Relaxed structures from a DFT study of an N vacancy near the interface of SiO2 on Si3N4

They can include metastable forms and reference structures, such as a clean host or a free molecule. Learned potentials proposed many of the starting structures, and made any amorphous part.

A periodic cell (H22N161O150Si194, charge -3), relaxed in HSE06:
527
Lattice="11.3 11.3 0 -11.3 11.3 0 0.0291 0.0511 25.4063" pbc="T T T"
Si 1.047 19.237 0.005
O -5.009 10.126 0.142
Si 6.852 8.607 0.238
O 6.299 10.132 0.151
N 1.745 6.453 0.29
Si -4.432 8.617 0.262
Si -8.071 9.719 0.332
Si 3.197 9.697 0.335
O 10.473 10.55 0.298
O -0.786 10.574 0.345
O -2.327 5.92 0.356
N -0.606 7.86 0.426
O -2.27 17.18 0.355
N 1.796 17.767 0.371
N -0.584 19.146 0.434
Si -1.72 2.213 0.654
Si -1.65 13.517 0.724
O -0.268 2.907 0.848
O 5.031 5.925 0.752
N -7.1 8.349 0.835
N 4.197 8.348 0.796
O 5.006 17.197 0.803
N 1.671 9.216 0.913
N 1.685 20.561 0.891
Si 1.103 1.977 0.973
O -0.201 14.225 0.959
N -7.508 11.131 1.092
N 3.761 11.112 1.114
Si 1.164 13.301 1.082
Si -5.171 16.075 1.057
Si 6.141 16.075 1.099
N -3.034 3.068 1.288
Si 3.466 3.804 1.31
Si -5.785 10.91 1.292
Si 5.492 10.87 1.307
N -2.975 14.375 1.299
Si 3.483 15.123 1.35
Si -1.301 6.604 1.417
Si -1.287 17.896 1.424
O -8.768 13.791 1.459
N -5.014 12.333 1.6
N 6.244 12.303 1.637
O 2.565 13.828 1.691
N -6.2 14.798 1.666
N 5.092 14.794 1.737
N -4.654 7.95 1.844
N 6.63 7.946 1.815
N 9.228 12.131 1.782
Si 1.502 6.091 1.925
Si -0.661 11.092 1.917
Si 10.601 11.099 1.858
N -2.024 12.143 1.853
N -0.126 5.485 1.963
N -0.087 16.798 2.023
Si 1.529 17.433 1.996
N 0.646 0.847 2.142
Si -3.521 12.884 2.093
Si 7.755 12.868 2.078
N 2.684 4.971 2.235
N 0.691 12.16 2.234
N -4.177 5.264 2.442
Si -6.247 8.423 2.396
Si 5.024 8.361 2.371
N 2.715 16.251 2.356
N -4.18 16.566 2.4
Si 1.32 9.087 2.626
Si 1.324 20.514 2.598
Si 5.508 13.428 2.738
Si -5.8 13.456 2.701
Si -3.262 3.864 2.809
N 5.186 10.004 2.813
N -6.077 10.059 2.805
Si -3.266 15.18 2.805
N -0.318 21.055 2.837
N -2.126 7.086 2.925
N -0.298 9.718 2.867
Si 3.742 10.976 2.91
Si -7.52 11.063 2.914
Si -3.911 18.201 2.948
N -2.152 18.388 2.897
Si -3.876 6.907 2.974
H -1.03 9.03 3.004
H -1.014 20.331 2.963
N 1.532 7.433 3.097
N 1.489 18.849 3.089
H 3.732 6.674 3.349
Si -0.298 4.575 3.42
N -4.231 13.845 3.405
N 7.068 13.818 3.416
N 2.377 10.132 3.538
N -8.893 10.198 3.522
Si -0.323 15.907 3.482
H 3.625 18.215 3.493
N 0.849 3.367 3.604
N 4.396 7.383 3.637
N 4.299 12.534 3.647
N -6.983 12.587 3.608
N -1.817 3.831 3.727
Si 2.524 3.99 3.705
N -6.87 7.483 3.702
Si 0.669 1.677 3.757
Si 0.708 12.97 3.849
N 0.874 14.706 3.756
N -1.812 15.134 3.75
Si 2.374 15.524 3.868
H -1.612 1.845 4.089
H -1.562 13.185 4.121
N -0.875 1.229 4.388
N -0.84 12.564 4.453
Si -1.656 18.001 4.543
N -0.076 5.909 4.621
Si -1.559 6.691 4.569
N -4.448 7.342 4.592
N 6.808 7.352 4.555
Si 1.52 6.638 4.724
N 2.41 16.955 4.741
N -0.136 17.301 4.652
Si 1.352 18.224 4.735
N 2.517 5.292 4.799
N -9.38 12.49 4.828
N 1.96 12.406 4.91
Si -7.918 13.493 4.97
N 3.426 14.805 5.009
Si 5.215 7.076 5.127
Si 1.876 10.673 5.116
Si -9.368 10.791 5.107
Si 3.516 13.135 5.118
N -2.867 16.838 5.111
N -2.781 5.547 5.172
Si -6.034 7.2 5.172
H 7.409 13.785 5.204
H -3.899 13.722 5.26
Si -2.216 3.991 5.453
Si -2.297 15.297 5.475
N 0.303 10.41 5.687
N 0.354 21.725 5.66
Si -1.04 11.615 5.805
Si 10.293 11.602 5.761
N -2.058 19.068 5.836
N 4.894 5.546 5.922
Si -3.467 6.845 5.932
N -1.996 7.791 5.851
Si -3.545 18.13 5.91
N -3.236 13.977 5.997
N 8.064 14.018 5.958
Si 3.321 16.286 5.963
N 4.881 16.955 6.014
Si 3.381 4.582 6.177
N 1.927 7.546 6.162
N 1.89 19.018 6.203
H -0.241 4.736 6.315
N 3.038 10.086 6.266
N -8.189 10.207 6.253
N -2.402 10.704 6.312
N 8.924 10.669 6.262
H -0.477 16.311 6.357
N 5.041 8.191 6.516
N -6.215 8.279 6.545
H 5.518 10.615 6.451
H -5.73 10.71 6.48
N -7.131 12.917 6.499
N -1.013 4.152 6.613
N -1.129 15.594 6.649
N 4.169 12.798 6.689
Si 3.347 8.434 6.771
Si -7.917 8.589 6.787
Si -2.001 9.105 6.905
Si -2.024 20.371 6.885
Si 4.243 11.086 6.987
Si -6.989 11.283 6.963
N -0.581 0.848 7.305
N -0.551 12.163 7.324
N -4.286 6.551 7.392
Si 0.36 10.646 7.39
Si -5.548 16.525 7.395
N 2.307 16.486 7.378
Si 5.805 16.569 7.427
N -4.314 17.841 7.384
Si 0.35 21.933 7.362
N 2.212 5.114 7.484
Si 7.477 13.786 7.545
Si -6.903 14.312 7.537
Si -3.853 13.788 7.614
N 6.063 14.835 7.642
N 7.665 9.155 7.713
Si 7.965 10.882 7.723
N -5.186 14.847 7.726
Si 1.867 18.118 7.73
Si 1.835 6.722 7.753
Si -4.96 8.141 7.843
Si 6.303 8.1 7.819
N -3.591 9.153 7.751
Si -3.364 10.908 7.806
N 6.786 12.166 7.901
N -0.547 20.575 7.936
N -0.521 9.288 7.962
N -4.512 12.207 8.029
N -9.691 11.487 8.144
Si 4.683 13.831 8.076
Si -0.99 3.752 8.241
N 1.642 11.517 8.151
Si -1.039 15.096 8.243
N 3.142 7.687 8.334
N 0.604 14.47 8.266
N 3.193 19.023 8.314
Si 0.518 1.456 8.434
N 0.621 3.106 8.369
Si 0.547 12.807 8.413
N -2.373 2.715 8.504
N -2.339 14.015 8.524
Si 1.973 15.374 8.625
Si 2.029 3.98 8.74
N 4.208 10.843 8.716
N -7.101 11.048 8.715
N 4.916 5.565 8.845
N 4.91 16.843 8.841
N 3.277 14.388 8.873
N 0.624 18.265 8.933
N 0.602 6.962 8.979
N -7.927 14.278 8.977
N -2.372 11.148 9.192
N 8.845 11.151 9.171
Si 5.662 11.666 9.226
Si 0.259 8.604 9.309
Si 0.262 19.921 9.284
Si -6.988 7.025 9.423
Si 4.28 7.002 9.437
N 5.597 8.152 9.446
Si -8.705 11.038 9.449
Si 2.596 10.973 9.443
Si -5.679 11.831 9.411
N -5.67 8.138 9.453
N -1.057 4.847 9.561
Si 9.388 12.745 9.568
Si -1.871 12.752 9.579
H -6.071 16.231 9.567
N -1.061 16.188 9.571
H 5.274 16.283 9.6
N 5.101 13.157 9.703
N 1.699 9.563 9.885
N 1.704 20.867 9.867
N -0.26 1.201 9.975
H -1.969 4.993 9.965
N -0.186 12.584 9.976
H -1.9 16.134 10.128
N 1.694 4.786 10.245
Si 0.264 5.726 10.2
N -4.774 10.593 10.228
N 1.723 16.136 10.16
Si 0.267 17.058 10.183
N 6.451 10.649 10.303
Si 3.573 13.599 10.406
N -6.087 12.972 10.491
Si -7.618 13.542 10.534
Si -3.235 11.166 10.66
Si 8.039 11.171 10.664
N -8.962 12.314 10.699
N 2.423 12.301 10.681
Si -5.404 9.148 10.816
Si 5.857 9.13 10.82
N -0.39 8.705 10.901
N -0.387 19.977 10.874
N 3.841 6.489 11.044
H -2.491 7.059 11.017
N -2.833 12.862 10.974
N 8.418 12.866 10.97
N 3.873 17.801 11.021
H -2.493 18.333 11.04
Si 2.94 16.333 11.339
Si 0.653 0.855 11.356
Si 2.907 5.01 11.413
Si 0.664 12.171 11.371
Si 1.173 9.228 11.474
Si 1.177 20.523 11.453
N 3.681 14.784 11.703
N -0.134 6.263 11.84
Si -1.317 7.548 11.755
N -7.692 14.79 11.813
N -0.113 17.557 11.83
Si -1.312 18.839 11.752
O -4.259 8.728 11.938
O 7.04 8.74 11.91
N -6.813 9.18 11.893
N 4.471 9.167 11.913
N -2.586 10.749 12.236
N 8.703 10.752 12.22
Si 3.755 7.632 12.313
Si -7.522 7.654 12.294
N -10.394 10.662 12.289
N 0.952 10.693 12.286
N 2.034 8.045 12.428
N 2.052 19.328 12.4
Si -2.215 12.461 12.48
Si 9.084 12.467 12.471
N -0.522 1.599 12.592
N -0.508 12.898 12.598
O 2.233 5.471 12.84
O 2.25 16.726 12.773
Si 1.136 6.646 12.942
O 5.617 16.038 12.935
Si 1.17 17.926 12.919
Si -3.865 9.941 12.986
Si 7.436 9.935 12.979
N -5.202 11.067 13.038
N 6.088 11.06 13.031
O -5.672 16.03 12.958
Si 4.534 14.838 13.242
N -1.682 8.166 13.312
Si 4.614 10.236 13.302
Si -6.683 10.256 13.282
Si -6.771 14.836 13.278
N -1.675 19.469 13.307
H -1.157 9.018 13.476
O -8.044 11.108 13.509
O 3.274 11.124 13.525
H -1.125 20.303 13.483
O 5.413 13.544 13.591
N -6.63 7.059 13.739
O -3.248 12.942 13.666
O 8.044 12.935 13.661
O -5.893 13.564 13.707
N 4.671 7.058 13.754
Si -9.607 10.748 13.782
Si 1.71 10.76 13.799
Si -5.283 5.97 13.905
O -3.828 6.741 13.9
Si 6.515 12.444 13.941
Si -4.783 12.455 13.948
Si -5.279 17.265 13.91
O -3.829 18.055 13.888
Si 0.119 1.894 14.121
Si 0.12 13.193 14.127
O 1.176 3.104 14.211
O 1.181 14.403 14.202
O 0.805 6.922 14.524
Si -2.879 7.947 14.507
O 0.847 18.186 14.504
Si -2.875 19.248 14.5
N -3.724 9.437 14.64
N 7.576 9.444 14.634
O -10.359 11.887 14.615
O 0.95 11.895 14.628
O 3.603 15.035 14.608
O 3.604 3.769 14.659
O 1.51 9.462 14.71
O 1.499 20.743 14.692
N -6.446 9.556 14.879
N 4.853 9.551 14.894
O -1.04 2.166 15.199
Si -6.774 7.932 15.22
Si 4.521 7.922 15.235
O -1.035 13.469 15.203
O -5.106 5.17 15.319
O -5.081 16.487 15.332
Si 2.245 3.312 15.421
Si 2.248 14.603 15.413
Si 1.538 19.329 15.441
Si 1.528 8.043 15.456
O -4.871 11.827 15.467
O 6.403 11.836 15.459
Si -5.006 10.196 15.604
Si 6.293 10.196 15.608
O 3.048 7.641 15.815
O 3.058 18.938 15.808
O -2.179 19.067 15.95
O -2.181 7.768 15.956
O -5.675 7.406 16.325
O 5.622 7.416 16.345
O -8.886 13.195 16.257
O 2.427 13.197 16.258
O 1.527 4.383 16.467
O 1.538 15.681 16.454
Si -4.971 5.982 16.703
Si -4.967 17.293 16.716
Si -1.048 1.994 16.792
O -0.811 5.793 16.837
Si -1.047 13.297 16.797
O -0.799 17.1 16.835
O 0.836 8.248 16.896
O 0.843 19.53 16.881
Si -2.004 6.802 17.231
O -5.144 9.964 17.225
O 6.172 9.977 17.227
O -2.535 12.86 17.168
O 8.76 12.861 17.165
Si -1.998 18.104 17.228
O 0.086 0.962 17.274
O -3.483 6.117 17.334
O 0.096 12.276 17.282
O -3.477 17.427 17.348
Si 0.209 4.675 17.4
Si -9.607 12.201 17.364
Si 1.701 12.209 17.376
Si 0.219 15.976 17.394
O -0.708 3.366 17.538
O -9.326 10.579 17.481
O 1.972 10.588 17.502
O -0.707 14.675 17.53
O 5.485 16.427 17.744
O -5.821 16.443 17.75
Si 1.225 9.261 18.11
Si 1.229 20.553 18.089
O -6.613 14.097 18.361
O 4.704 14.1 18.396
Si -3.324 13.093 18.544
Si -5.456 10.769 18.597
Si 5.852 10.775 18.603
Si 7.99 13.09 18.552
O -4.025 14.552 18.589
O 7.295 14.554 18.612
O -1.63 18.823 18.648
O -1.641 7.521 18.654
O -0.202 9.701 18.745
O -4.452 11.997 18.696
O 6.848 12.008 18.705
O -9.031 12.863 18.732
O 2.283 12.878 18.736
Si -5.5 15.215 18.728
Si 5.822 15.22 18.743
O -0.199 21.003 18.717
O -6.906 11.469 18.751
O 4.398 11.469 18.757
O 0.587 5.112 18.893
O 0.605 16.394 18.891
Si -7.466 12.947 19.12
Si 3.845 12.946 19.139
O 2.102 8.415 19.207
O 2.096 19.709 19.198
Si -1.311 20.155 19.534
Si -1.32 8.846 19.551
O -2.255 12.806 19.711
O 9.066 12.776 19.706
O -2.739 9.573 19.783
O 8.572 9.584 19.767
O -5.26 9.841 19.919
O 6.048 9.838 19.916
O 3.835 6.575 20.226
O -5.572 15.917 20.172
O 5.753 15.945 20.177
O 3.83 17.867 20.212
Si 0.729 4.982 20.494
Si 2.504 7.482 20.493
Si 0.748 16.264 20.492
Si 2.5 18.776 20.483
O 1.831 3.821 20.715
O -7.373 13.424 20.656
O 3.931 13.403 20.684
O 1.856 15.11 20.718
Si 7.378 9.836 20.848
O 1.31 6.449 20.922
Si -3.935 9.841 20.858
O 1.312 17.737 20.917
O -0.681 20.053 21.034
Si 4.835 5.609 21.085
O -0.699 8.744 21.059
Si 4.838 16.922 21.083
Si -2.332 12.287 21.241
Si 8.97 12.286 21.246
O -0.671 4.571 21.26
O -0.633 15.828 21.273
Si 3.122 3.242 21.501
O -3.639 11.327 21.49
O 7.665 11.319 21.488
Si 3.14 14.54 21.517
O -1.066 11.356 21.591
O 10.232 11.356 21.631
O 2.865 8.467 21.735
O 2.864 19.749 21.732
O 3.984 4.537 21.955
O 5.81 6.519 21.966
O -5.522 6.551 21.979
O -4.049 8.713 22.013
O 7.274 8.695 21.988
O -2.323 13.699 22.034
O 8.934 13.719 22.005
O 4.003 15.838 21.956
Si -0.466 9.96 22.143
Si -0.462 21.246 22.145
Si -1.281 3.566 22.429
O 1.111 10.278 22.353
O 1.113 21.548 22.384
Si -1.241 14.842 22.456
O -8.657 13.732 22.783
O 2.667 13.765 22.824
O -0.032 2.685 22.904
Si -4.501 7.405 22.889
Si 6.816 7.393 22.873
Si -9.117 9.194 22.99
Si 2.167 9.22 22.979
O 0.004 13.98 22.993
O -3.227 6.474 23.264
O -3.202 17.782 23.276
O -1.183 9.49 23.503
O -1.18 20.715 23.481
Si 1.373 2.897 23.642
O -1.985 4.334 23.67
O 1.446 4.569 23.743
Si 1.415 14.238 23.702
O -1.954 15.634 23.669
O 1.225 8.184 23.789
O 1.457 15.916 23.762
O 1.272 19.433 23.814
O 3.652 6.544 23.986
O 3.677 17.83 24.032
O -8.076 9.805 24.077
O 3.188 9.834 24.084
Si -2.982 5.362 24.436
N -5.19 7.77 24.408
N 6.095 7.79 24.365
Si -2.955 16.654 24.434
Si 2.535 5.472 24.576
Si 2.537 16.799 24.613
H 9.431 13.1 24.684
O 1.381 1.778 24.805
H -1.728 13.094 24.751
O 1.511 13.178 24.92
O -4.385 4.748 25.017
O -4.357 16.043 24.996
O 3.401 4.24 25.146
Si 4.693 7.151 25.109
Si -1.346 9.269 25.099
Si -1.356 20.527 25.077
Si -6.592 7.15 25.164
O 3.343 15.523 25.206
O 8.422 8.845 25.314
O -2.87 8.897 25.335
Si 1.05 7.976 25.381
